Relaxed structures from a DFT study of W substituting for Ir at the Σ5 (310)[001] symmetric tilt grain boundary in CsCl-type IrAl

They can include metastable forms and reference structures, such as a clean host or a free molecule. Learned potentials proposed many of the starting structures, and made any amorphous part.

A slab (Al78Ir77W), relaxed in r2SCAN with the first 24 atoms held:
156
Lattice="8.9808 0 0 0 9.4666 0 0 0 38.58" pbc="T T F"
Al 1.499 7.913 16.852
Al 4.492 7.913 16.852
Al 7.486 7.913 16.852
Al 1.499 1.309 17.515
Al 4.492 1.309 17.515
Al 7.486 1.309 17.515
Ir 0.002 5.98 17.542
Ir 2.995 5.98 17.542
Ir 5.989 5.98 17.542
Al 1.499 4.112 18.808
Al 4.492 4.112 18.808
Al 7.486 4.112 18.808
Ir 0.002 9.014 18.815
Ir 2.995 9.014 18.815
Ir 5.989 9.014 18.815
Al 1.499 1.297 20.113
Al 4.492 1.297 20.113
Al 7.486 1.297 20.113
Ir 0.002 5.979 20.097
Ir 2.995 5.979 20.097
Ir 5.989 5.979 20.097
Al 1.499 7.908 20.777
Al 4.492 7.908 20.777
Al 7.486 7.908 20.777
Al 1.501 5.072 6.489
Al 4.495 5.072 6.489
Al 7.488 5.072 6.489
Ir 0.006 3.248 7.343
Ir 2.999 3.248 7.343
Ir 5.993 3.248 7.343
Al 1.5 1.303 8.036
Al 4.494 1.303 8.036
Al 7.488 1.303 8.036
Ir 0.003 6.154 8.19
Ir 2.997 6.153 8.19
Ir 5.991 6.153 8.19
Al 1.5 4.267 9.108
Al 4.494 4.267 9.108
Al 7.488 4.267 9.108
Ir 0.002 9.001 9.113
Ir 2.995 9.001 9.113
Ir 5.989 9.001 9.113
Al 1.5 7.119 9.976
Al 4.493 7.119 9.976
Al 7.487 7.119 9.976
Ir 0.004 2.342 10.096
Ir 2.997 2.342 10.097
Ir 5.991 2.342 10.097
Al 1.5 0.419 10.93
Al 4.493 0.419 10.93
Al 7.487 0.419 10.93
Ir 0.003 5.192 11.027
Ir 2.997 5.192 11.027
Ir 5.99 5.192 11.026
Al 1.5 3.268 11.928
Al 4.493 3.268 11.928
Al 7.487 3.268 11.928
Ir 0.003 7.995 11.964
Ir 2.996 7.995 11.964
Ir 5.99 7.995 11.964
Ir 0.002 1.351 12.906
Ir 2.996 1.351 12.906
Ir 5.99 1.351 12.906
Al 1.499 6.112 12.903
Al 4.493 6.112 12.903
Al 7.487 6.112 12.903
Ir 0.003 4.194 13.833
Ir 2.996 4.194 13.833
Ir 5.99 4.194 13.833
Al 1.499 8.91 13.83
Al 4.493 8.91 13.83
Al 7.486 8.91 13.83
Al 1.499 2.302 14.8
Al 4.493 2.302 14.8
Al 7.486 2.302 14.8
Ir 0.002 7.038 14.795
Ir 2.996 7.038 14.795
Ir 5.989 7.038 14.795
Ir 0.002 0.341 15.743
Ir 2.996 0.34 15.743
Ir 5.989 0.34 15.743
Al 1.499 5.125 15.733
Al 4.493 5.126 15.733
Al 7.486 5.125 15.733
Ir 0.003 3.209 16.717
Ir 2.997 3.209 16.715
Ir 5.989 3.209 16.715
Ir 0.002 3.206 20.919
Ir 2.993 3.203 20.906
Ir 5.991 3.203 20.906
Ir 0.002 0.334 21.895
Ir 2.995 0.333 21.89
Ir 5.989 0.333 21.89
Al 1.498 5.123 21.897
Al 4.492 5.121 21.894
Al 7.487 5.123 21.897
Al 1.498 2.297 22.815
Al 4.493 2.297 22.81
Al 7.487 2.297 22.815
Ir 0.002 7.032 22.857
Ir 2.993 7.033 22.852
Ir 5.991 7.033 22.852
Ir 0.003 4.195 23.818
Ir 2.994 4.188 23.791
Ir 5.991 4.188 23.791
Al 1.5 8.896 23.806
Al 4.492 8.895 23.805
Al 7.485 8.896 23.806
Ir 2.995 1.349 24.71
Ir 5.99 1.349 24.709
Ir 0.002 1.354 24.724
Al 1.498 6.103 24.738
Al 4.493 6.11 24.717
Al 7.487 6.104 24.737
Al 1.501 3.266 25.687
Al 4.493 3.264 25.674
Al 7.484 3.266 25.686
Ir 0.002 7.989 25.702
Ir 2.994 7.984 25.704
Ir 5.991 7.984 25.703
Al 4.493 0.409 26.642
Ir 3.012 5.165 26.598
Ir 5.973 5.166 26.597
Al 1.498 0.419 26.655
Al 7.488 0.419 26.655
Ir 0.002 5.18 26.654
Ir 3.009 2.333 27.53
Ir 5.979 2.333 27.529
Ir 0.003 2.331 27.566
Al 1.479 7.051 27.667
Al 4.493 7.05 27.672
Al 7.508 7.052 27.665
Al 1.573 4.228 28.497
Al 7.413 4.227 28.496
Ir 0.003 8.946 28.515
Ir 2.997 8.975 28.501
Ir 5.99 8.976 28.499
Al 4.494 4.338 28.618
Al 1.515 1.424 29.477
Al 4.494 1.437 29.473
Al 7.472 1.424 29.477
Ir 2.929 6.188 29.466
Ir 6.059 6.189 29.464
W 0 5.906 29.788
Ir 2.997 3.334 30.373
Ir 5.991 3.336 30.374
Ir 0.005 3.465 30.377
Al 4.494 7.932 30.554
Al 1.529 7.991 30.593
Al 7.457 7.993 30.594
Ir 0.005 0.473 31.26
Ir 3.013 0.451 31.254
Ir 5.975 0.451 31.254
Al 1.505 2.274 32.079
Al 4.493 2.294 32.097
Al 7.484 2.273 32.079

A slab (Al78Ir77W), relaxed in r2SCAN with the first 24 atoms held:
156
Lattice="8.9808 0 0 0 9.4666 0 0 0 38.58" pbc="T T F"
Al 1.499 7.913 16.852
Al 4.492 7.913 16.852
Al 7.486 7.913 16.852
Al 1.499 1.309 17.515
Al 4.492 1.309 17.515
Al 7.486 1.309 17.515
Ir 0.002 5.98 17.542
Ir 2.995 5.98 17.542
Ir 5.989 5.98 17.542
Al 1.499 4.112 18.808
Al 4.492 4.112 18.808
Al 7.486 4.112 18.808
Ir 0.002 9.014 18.815
Ir 2.995 9.014 18.815
Ir 5.989 9.014 18.815
Al 1.499 1.297 20.113
Al 4.492 1.297 20.113
Al 7.486 1.297 20.113
Ir 0.002 5.979 20.097
Ir 2.995 5.979 20.097
Ir 5.989 5.979 20.097
Al 1.499 7.908 20.777
Al 4.492 7.908 20.777
Al 7.486 7.908 20.777
Al 1.501 5.064 6.491
Al 4.495 5.064 6.49
Al 7.489 5.064 6.491
Ir 0.006 3.24 7.345
Ir 2.999 3.24 7.345
Ir 5.993 3.24 7.345
Al 1.501 1.296 8.037
Al 4.494 1.296 8.037
Al 7.488 1.296 8.037
Ir 0.004 6.146 8.191
Ir 2.997 6.146 8.191
Ir 5.991 6.146 8.191
Al 1.501 4.26 9.109
Al 4.494 4.26 9.109
Al 7.488 4.26 9.109
Ir 0.002 8.994 9.115
Ir 2.995 8.994 9.115
Ir 5.989 8.994 9.115
Al 1.5 7.112 9.977
Al 4.494 7.112 9.977
Al 7.487 7.112 9.977
Ir 0.004 2.335 10.098
Ir 2.997 2.335 10.098
Ir 5.991 2.335 10.098
Al 1.5 0.413 10.931
Al 4.493 0.413 10.931
Al 7.487 0.413 10.931
Ir 0.003 5.186 11.028
Ir 2.997 5.186 11.027
Ir 5.99 5.186 11.027
Al 1.5 3.263 11.929
Al 4.493 3.263 11.929
Al 7.487 3.263 11.929
Ir 0.003 7.989 11.965
Ir 2.996 7.989 11.965
Ir 5.99 7.989 11.965
Ir 0.003 1.346 12.907
Ir 2.996 1.346 12.907
Ir 5.99 1.346 12.907
Al 1.499 6.107 12.904
Al 4.493 6.107 12.904
Al 7.487 6.107 12.904
Ir 0.003 4.19 13.834
Ir 2.996 4.19 13.834
Ir 5.99 4.19 13.834
Al 1.499 8.906 13.83
Al 4.493 8.906 13.83
Al 7.487 8.906 13.83
Al 1.499 2.299 14.801
Al 4.493 2.299 14.801
Al 7.486 2.299 14.801
Ir 0.002 7.036 14.795
Ir 2.996 7.035 14.795
Ir 5.989 7.035 14.795
Ir 0.002 0.339 15.743
Ir 2.996 0.338 15.743
Ir 5.989 0.338 15.744
Al 1.499 5.123 15.733
Al 4.493 5.123 15.734
Al 7.486 5.123 15.734
Ir 0.003 3.208 16.716
Ir 2.996 3.208 16.716
Ir 5.989 3.208 16.716
Ir 0.002 3.203 20.906
Ir 2.996 3.203 20.904
Ir 5.989 3.203 20.904
Ir 0.002 0.331 21.89
Ir 2.995 0.331 21.891
Ir 5.989 0.331 21.891
Al 1.498 5.122 21.895
Al 4.492 5.123 21.893
Al 7.487 5.123 21.894
Al 1.499 2.295 22.811
Al 4.493 2.293 22.811
Al 7.486 2.295 22.811
Ir 0.002 7.032 22.857
Ir 2.995 7.033 22.855
Ir 5.989 7.033 22.855
Ir 0.002 4.186 23.79
Ir 2.996 4.186 23.783
Ir 5.989 4.186 23.782
Al 1.496 8.893 23.811
Al 4.493 8.893 23.81
Al 7.489 8.893 23.811
Ir 0.002 1.346 24.709
Ir 2.995 1.344 24.71
Ir 5.99 1.344 24.711
Al 1.497 6.103 24.735
Al 4.493 6.104 24.731
Al 7.488 6.103 24.735
Al 1.506 3.267 25.671
Al 4.493 3.264 25.67
Al 7.48 3.267 25.671
Ir 0.002 7.987 25.724
Ir 2.993 7.988 25.711
Ir 5.992 7.988 25.711
Ir 0.002 5.161 26.608
Ir 2.997 5.155 26.596
Ir 5.988 5.154 26.595
Al 1.487 0.416 26.667
Al 4.493 0.418 26.659
Al 7.5 0.416 26.668
Ir 3 2.341 27.525
Ir 5.986 2.341 27.526
Ir 0.003 2.358 27.505
Al 4.492 7.056 27.646
Al 1.496 7.052 27.675
Al 7.49 7.052 27.675
Ir 2.996 8.976 28.519
Ir 5.99 8.976 28.519
Al 1.526 4.288 28.58
Al 4.493 4.265 28.563
Al 7.461 4.289 28.581
Ir 0.003 9.006 28.587
Al 1.492 1.48 29.435
Al 7.495 1.48 29.435
Al 4.494 1.379 29.492
Ir 0.003 6.13 29.467
Ir 3.031 6.151 29.463
Ir 5.953 6.151 29.461
Ir 0.004 3.324 30.333
Ir 3.028 3.286 30.367
Ir 5.959 3.287 30.367
Al 1.55 7.762 30.609
Al 7.433 7.762 30.603
Al 4.493 7.998 30.567
Ir 2.792 0.427 31.254
Ir 6.199 0.425 31.255
W 0.002 0.322 31.394
Al 4.494 2.109 32.067
Al 1.473 2.409 32.112
Al 7.518 2.408 32.112

A slab (Al78Ir77W), relaxed in r2SCAN with the first 24 atoms held:
156
Lattice="8.9808 0 0 0 9.4666 0 0 0 38.58" pbc="T T F"
Al 1.499 7.913 16.852
Al 4.492 7.913 16.852
Al 7.486 7.913 16.852
Al 1.499 1.309 17.515
Al 4.492 1.309 17.515
Al 7.486 1.309 17.515
Ir 0.002 5.98 17.542
Ir 2.995 5.98 17.542
Ir 5.989 5.98 17.542
Al 1.499 4.112 18.808
Al 4.492 4.112 18.808
Al 7.486 4.112 18.808
Ir 0.002 9.014 18.815
Ir 2.995 9.014 18.815
Ir 5.989 9.014 18.815
Al 1.499 1.297 20.113
Al 4.492 1.297 20.113
Al 7.486 1.297 20.113
Ir 0.002 5.979 20.097
Ir 2.995 5.979 20.097
Ir 5.989 5.979 20.097
Al 1.499 7.908 20.777
Al 4.492 7.908 20.777
Al 7.486 7.908 20.777
Al 1.501 5.067 6.49
Al 4.495 5.067 6.49
Al 7.488 5.067 6.49
Ir 0.005 3.243 7.345
Ir 2.999 3.242 7.345
Ir 5.993 3.242 7.345
Al 1.5 1.298 8.037
Al 4.494 1.298 8.037
Al 7.488 1.298 8.037
Ir 0.003 6.148 8.191
Ir 2.997 6.148 8.191
Ir 5.991 6.148 8.191
Al 1.5 4.262 9.109
Al 4.494 4.262 9.109
Al 7.488 4.262 9.109
Ir 0.002 8.997 9.115
Ir 2.995 8.997 9.115
Ir 5.989 8.997 9.115
Al 1.5 7.114 9.977
Al 4.493 7.114 9.977
Al 7.487 7.114 9.977
Ir 0.003 2.338 10.098
Ir 2.997 2.338 10.098
Ir 5.991 2.338 10.098
Al 1.5 0.415 10.931
Al 4.493 0.415 10.931
Al 7.487 0.415 10.931
Ir 0.003 5.188 11.028
Ir 2.997 5.188 11.027
Ir 5.99 5.188 11.027
Al 1.5 3.265 11.929
Al 4.493 3.265 11.929
Al 7.487 3.265 11.929
Ir 0.003 7.991 11.965
Ir 2.996 7.991 11.965
Ir 5.99 7.991 11.965
Ir 0.002 1.347 12.907
Ir 2.996 1.347 12.907
Ir 5.99 1.347 12.907
Al 1.499 6.109 12.904
Al 4.493 6.109 12.904
Al 7.487 6.109 12.904
Ir 0.003 4.191 13.834
Ir 2.996 4.192 13.833
Ir 5.99 4.192 13.833
Al 1.499 8.907 13.83
Al 4.493 8.907 13.83
Al 7.486 8.907 13.83
Al 1.499 2.3 14.801
Al 4.493 2.3 14.8
Al 7.486 2.3 14.801
Ir 0.002 7.036 14.795
Ir 2.996 7.036 14.795
Ir 5.989 7.036 14.795
Ir 0.002 0.339 15.743
Ir 2.996 0.339 15.743
Ir 5.989 0.339 15.743
Al 1.499 5.124 15.733
Al 4.493 5.124 15.733
Al 7.486 5.124 15.734
Ir 0.003 3.208 16.717
Ir 2.997 3.208 16.715
Ir 5.989 3.208 16.715
Ir 0.002 3.204 20.912
Ir 2.993 3.202 20.905
Ir 5.991 3.202 20.904
Ir 0.002 0.337 21.9
Ir 2.994 0.334 21.894
Ir 5.99 0.334 21.893
Al 1.498 5.121 21.896
Al 4.492 5.12 21.893
Al 7.486 5.121 21.896
Al 1.498 2.297 22.815
Al 4.492 2.296 22.811
Al 7.487 2.297 22.815
Ir 2.994 7.033 22.85
Ir 5.99 7.033 22.85
Ir 0.002 7.032 22.854
Ir 0.002 4.188 23.803
Ir 2.995 4.184 23.788
Ir 5.99 4.184 23.788
Al 1.498 8.894 23.811
Al 4.492 8.894 23.807
Al 7.487 8.894 23.811
Ir 2.994 1.348 24.717
Ir 5.991 1.348 24.717
Ir 0.002 1.357 24.736
Al 1.501 6.104 24.729
Al 4.493 6.107 24.715
Al 7.484 6.104 24.729
Al 1.5 3.261 25.689
Al 4.492 3.256 25.678
Al 7.485 3.261 25.689
Ir 0.002 7.988 25.705
Ir 2.996 7.982 25.703
Ir 5.989 7.982 25.702
Al 4.493 0.404 26.649
Ir 0.002 5.18 26.611
Ir 3.01 5.155 26.593
Ir 5.974 5.155 26.593
Al 1.496 0.424 26.657
Al 7.489 0.425 26.657
Ir 3.011 2.326 27.543
Ir 5.974 2.326 27.543
Ir 0.002 2.362 27.599
Al 1.506 7.041 27.666
Al 4.493 7.037 27.666
Al 7.479 7.04 27.666
Al 1.571 4.274 28.484
Al 7.415 4.274 28.485
Ir 0.002 8.946 28.492
Ir 2.995 8.96 28.502
Ir 5.992 8.96 28.501
Al 4.492 4.274 28.647
Al 1.482 1.405 29.481
Al 4.493 1.406 29.481
Al 7.502 1.407 29.481
Ir 2.992 6.165 29.487
Ir 5.993 6.165 29.487
Ir 0.003 6.043 29.552
Ir 2.912 3.282 30.369
Ir 6.071 3.284 30.37
W 0.005 3.713 30.507
Al 1.486 7.922 30.561
Al 4.494 7.928 30.572
Al 7.498 7.921 30.561
Ir 0.003 0.422 31.242
Ir 2.986 0.413 31.249
Ir 6.001 0.415 31.248
Al 4.492 2.243 32.059
Al 1.485 2.2 32.155
Al 7.501 2.202 32.153

A slab (Al78Ir77W, net moment 1.9 μB), relaxed in r2SCAN with the first 24 atoms held:
156
Lattice="8.9808 0 0 0 9.4666 0 0 0 38.58" pbc="T T F"
Al 1.499 7.913 16.852
Al 4.492 7.913 16.852
Al 7.486 7.913 16.852
Al 1.499 1.309 17.515
Al 4.492 1.309 17.515
Al 7.486 1.309 17.515
Ir 0.002 5.98 17.542
Ir 2.995 5.98 17.542
Ir 5.989 5.98 17.542
Al 1.499 4.112 18.808
Al 4.492 4.112 18.808
Al 7.486 4.112 18.808
Ir 0.002 9.014 18.815
Ir 2.995 9.014 18.815
Ir 5.989 9.014 18.815
Al 1.499 1.297 20.113
Al 4.492 1.297 20.113
Al 7.486 1.297 20.113
Ir 0.002 5.979 20.097
Ir 2.995 5.979 20.097
Ir 5.989 5.979 20.097
Al 1.499 7.908 20.777
Al 4.492 7.908 20.777
Al 7.486 7.908 20.777
Al 1.501 5.066 6.49
Al 4.495 5.066 6.49
Al 7.488 5.066 6.49
Ir 0.005 3.241 7.345
Ir 2.999 3.241 7.345
Ir 5.993 3.241 7.345
Al 1.5 1.297 8.037
Al 4.494 1.297 8.037
Al 7.488 1.297 8.037
Ir 0.004 6.147 8.191
Ir 2.997 6.147 8.191
Ir 5.991 6.147 8.191
Al 1.5 4.261 9.109
Al 4.494 4.261 9.109
Al 7.488 4.261 9.109
Ir 0.002 8.996 9.115
Ir 2.995 8.996 9.115
Ir 5.989 8.996 9.115
Al 1.5 7.113 9.977
Al 4.493 7.113 9.977
Al 7.487 7.113 9.977
Ir 0.004 2.337 10.098
Ir 2.997 2.337 10.098
Ir 5.991 2.337 10.098
Al 1.5 0.414 10.931
Al 4.493 0.414 10.931
Al 7.487 0.414 10.931
Ir 0.003 5.187 11.028
Ir 2.997 5.187 11.027
Ir 5.99 5.187 11.027
Al 1.5 3.264 11.929
Al 4.493 3.264 11.929
Al 7.487 3.264 11.929
Ir 0.003 7.99 11.965
Ir 2.996 7.99 11.965
Ir 5.99 7.99 11.965
Ir 0.003 1.347 12.907
Ir 2.996 1.347 12.907
Ir 5.99 1.347 12.907
Al 1.499 6.108 12.904
Al 4.493 6.108 12.904
Al 7.487 6.108 12.904
Ir 0.003 4.191 13.834
Ir 2.996 4.191 13.833
Ir 5.99 4.191 13.834
Al 1.499 8.907 13.83
Al 4.493 8.907 13.83
Al 7.486 8.907 13.83
Al 1.499 2.3 14.801
Al 4.493 2.299 14.8
Al 7.486 2.299 14.801
Ir 0.002 7.036 14.795
Ir 2.996 7.036 14.795
Ir 5.989 7.036 14.795
Ir 0.002 0.339 15.743
Ir 2.996 0.339 15.743
Ir 5.989 0.339 15.744
Al 1.499 5.124 15.733
Al 4.493 5.124 15.733
Al 7.486 5.124 15.734
Ir 0.003 3.208 16.716
Ir 2.996 3.208 16.715
Ir 5.989 3.208 16.715
Ir 0.002 3.203 20.907
Ir 2.995 3.202 20.904
Ir 5.99 3.202 20.904
Ir 0.002 0.331 21.891
Ir 2.995 0.33 21.89
Ir 5.989 0.33 21.89
Al 1.498 5.122 21.895
Al 4.492 5.122 21.894
Al 7.486 5.122 21.894
Al 1.499 2.294 22.812
Al 4.493 2.293 22.811
Al 7.486 2.294 22.811
Ir 0.002 7.031 22.857
Ir 2.995 7.032 22.855
Ir 5.989 7.031 22.855
Ir 0.002 4.185 23.791
Ir 2.995 4.184 23.784
Ir 5.99 4.184 23.783
Al 1.497 8.891 23.81
Al 4.493 8.892 23.809
Al 7.488 8.891 23.81
Ir 0.002 1.344 24.711
Ir 2.995 1.343 24.71
Ir 5.991 1.343 24.71
Al 1.497 6.1 24.735
Al 4.493 6.101 24.732
Al 7.488 6.1 24.735
Al 1.503 3.264 25.674
Al 4.493 3.263 25.669
Al 7.483 3.263 25.674
Ir 0.002 7.984 25.722
Ir 2.993 7.985 25.709
Ir 5.992 7.985 25.71
Ir 0.002 5.157 26.611
Ir 2.994 5.151 26.596
Ir 5.991 5.15 26.596
Al 1.486 0.413 26.668
Al 4.493 0.418 26.654
Al 7.5 0.413 26.668
Ir 3 2.339 27.525
Ir 5.986 2.339 27.525
Ir 0.003 2.353 27.515
Al 4.493 7.05 27.641
Al 1.496 7.048 27.673
Al 7.49 7.048 27.673
Ir 2.999 8.972 28.514
Ir 5.987 8.972 28.514
Al 1.51 4.286 28.592
Al 4.493 4.263 28.556
Al 7.476 4.287 28.593
Ir 0.003 8.998 28.588
Al 1.508 1.469 29.436
Al 7.479 1.469 29.437
Al 4.494 1.385 29.489
Ir 0.003 6.142 29.474
Ir 3.032 6.146 29.457
Ir 5.953 6.146 29.455
Ir 0.003 3.289 30.358
Ir 3.028 3.294 30.365
Ir 5.959 3.295 30.365
Al 1.571 7.783 30.591
Al 7.414 7.785 30.585
Al 4.493 7.981 30.571
Ir 2.829 0.426 31.252
Ir 6.157 0.425 31.253
W 0.005 0.335 31.397
Al 4.494 2.141 32.073
Al 1.507 2.401 32.125
Al 7.482 2.398 32.126
